Relaxed crystal structures

Ag3V4O12 (P1), relaxed in r2SCAN+U:
{"group": "P1", "cell": {"a": 7.091, "b": 8.676, "c": 8.804, "alpha": 75.32, "beta": 81.44, "gamma": 68.6}, "sites": [["Ag", "1a", 0, 0, 0], ["Ag", "1a", -0.0075, 0.1635, 0.5775], ["Ag", "1a", 0.349, 0.2543, 0.1806], ["Ag", "1a", 0.4297, 0.6239, 0.0865], ["Ag", "1a", 0.5083, 0.9987, 0.9807], ["Ag", "1a", 0.9227, 0.6237, 0.0896], ["V", "1a", 0.1085, 0.5508, 0.4526], ["V", "1a", 0.1262, 0.3594, 0.831], ["V", "1a", 0.2306, 0.891, 0.3437], ["V", "1a", 0.2483, 0.6939, 0.7207], ["V", "1a", 0.6092, 0.5544, 0.4483], ["V", "1a", 0.6244, 0.3597, 0.8289], ["V", "1a", 0.7259, 0.8958, 0.3484], ["V", "1a", 0.7481, 0.6958, 0.7194], ["O", "1a", 0.0325, 0.626, 0.6994], ["O", "1a", 0.0864, 0.3905, 0.0187], ["O", "1a", 0.1562, 0.0974, 0.3216], ["O", "1a", 0.1801, 0.8873, 0.6059], ["O", "1a", 0.2017, 0.7253, 0.9043], ["O", "1a", 0.1539, 0.5227, 0.2667], ["O", "1a", 0.1653, 0.358, 0.5648], ["O", "1a", 0.2079, 0.1488, 0.8601], ["O", "1a", 0.2796, 0.8673, 0.1482], ["O", "1a", 0.3247, 0.6187, 0.4732], ["O", "1a", 0.3599, 0.4153, 0.7784], ["O", "1a", 0.5006, 0.8239, 0.3863], ["O", "1a", 0.5305, 0.6272, 0.7023], ["O", "1a", 0.5631, 0.3869, 0.0168], ["O", "1a", 0.6219, 0.0998, 0.3156], ["O", "1a", 0.6865, 0.8828, 0.5992], ["O", "1a", 0.7018, 0.7334, 0.9024], ["O", "1a", 0.6544, 0.5245, 0.2661], ["O", "1a", 0.6842, 0.3617, 0.5668], ["O", "1a", 0.7263, 0.1489, 0.8555], ["O", "1a", 0.779, 0.8653, 0.1518], ["O", "1a", 0.8277, 0.6191, 0.4721], ["O", "1a", 0.8564, 0.4217, 0.7902], ["O", "1a", 0.9977, 0.836, 0.383]]}

Sr16V12O39 (P1), relaxed in r2SCAN+U:
{"group": "P1", "cell": {"a": 7.671, "b": 7.712, "c": 14.374, "alpha": 82.29, "beta": 82.32, "gamma": 90}, "sites": [["Sr", "1a", 0, 0, 0], ["Sr", "1a", 0.0001, 0.4945, 0.9999], ["Sr", "1a", 0.0642, 0.0714, 0.7365], ["Sr", "1a", 0.0641, 0.5551, 0.7365], ["Sr", "1a", 0.1348, 0.144, 0.4504], ["Sr", "1a", 0.1348, 0.6255, 0.4504], ["Sr", "1a", 0.2053, 0.2015, 0.1875], ["Sr", "1a", 0.206, 0.6996, 0.1871], ["Sr", "1a", 0.4976, 0.4978, 0.999], ["Sr", "1a", 0.498, 0.9973, 0.9997], ["Sr", "1a", 0.5593, 0.0705, 0.7343], ["Sr", "1a", 0.5592, 0.5569, 0.7343], ["Sr", "1a", 0.6311, 0.142, 0.453], ["Sr", "1a", 0.631, 0.6261, 0.453], ["Sr", "1a", 0.6989, 0.199, 0.1877], ["Sr", "1a", 0.6987, 0.7017, 0.1879], ["V", "1a", 0.2795, 0.2789, 0.8729], ["V", "1a", 0.2803, 0.7793, 0.8731], ["V", "1a", 0.3373, 0.349, 0.5934], ["V", "1a", 0.3609, 0.8487, 0.5941], ["V", "1a", 0.4192, 0.9181, 0.317], ["V", "1a", 0.4204, 0.4189, 0.3132], ["V", "1a", 0.7784, 0.2789, 0.8736], ["V", "1a", 0.7832, 0.7784, 0.8756], ["V", "1a", 0.8333, 0.8488, 0.5936], ["V", "1a", 0.8422, 0.3488, 0.5937], ["V", "1a", 0.9194, 0.4196, 0.3114], ["V", "1a", 0.9234, 0.9191, 0.3121], ["O", "1a", 0.0252, 0.28, 0.8689], ["O", "1a", 0.0373, 0.7781, 0.8768], ["O", "1a", 0.1008, 0.3485, 0.5934], ["O", "1a", 0.1638, 0.9191, 0.3128], ["O", "1a", 0.1742, 0.4183, 0.3163], ["O", "1a", 0.2429, 0.243, 0.0127], ["O", "1a", 0.2549, 0.7454, 0.0123], ["O", "1a", 0.2805, 0.0353, 0.8707], ["O", "1a", 0.2805, 0.5238, 0.8712], ["O", "1a", 0.3007, 0.8147, 0.7295], ["O", "1a", 0.314, 0.3147, 0.7313], ["O", "1a", 0.321, 0.6138, 0.5936], ["O", "1a", 0.3219, 0.0839, 0.5936], ["O", "1a", 0.3691, 0.8826, 0.4582], ["O", "1a", 0.3827, 0.3834, 0.4561], ["O", "1a", 0.4204, 0.1608, 0.317], ["O", "1a", 0.4205, 0.6754, 0.3167], ["O", "1a", 0.4544, 0.4533, 0.1738], ["O", "1a", 0.4635, 0.9539, 0.1754], ["O", "1a", 0.5272, 0.7819, 0.862], ["O", "1a", 0.5348, 0.2798, 0.8692], ["O", "1a", 0.5834, 0.3493, 0.5935], ["O", "1a", 0.5963, 0.8481, 0.5944], ["O", "1a", 0.6635, 0.4183, 0.3165], ["O", "1a", 0.6785, 0.9152, 0.3284], ["O", "1a", 0.7401, 0.7444, 0.0109], ["O", "1a", 0.746, 0.2446, 0.0115], ["O", "1a", 0.7812, 0.0204, 0.8673], ["O", "1a", 0.7811, 0.5406, 0.8671], ["O", "1a", 0.8118, 0.3158, 0.7259], ["O", "1a", 0.8461, 0.0984, 0.5936], ["O", "1a", 0.8472, 0.5994, 0.5935], ["O", "1a", 0.8606, 0.8179, 0.7181], ["O", "1a", 0.878, 0.3818, 0.4612], ["O", "1a", 0.919, 0.1741, 0.318], ["O", "1a", 0.9187, 0.6614, 0.3185], ["O", "1a", 0.9194, 0.8803, 0.4688], ["O", "1a", 0.9469, 0.9523, 0.1764], ["O", "1a", 0.9547, 0.4546, 0.1748]]}
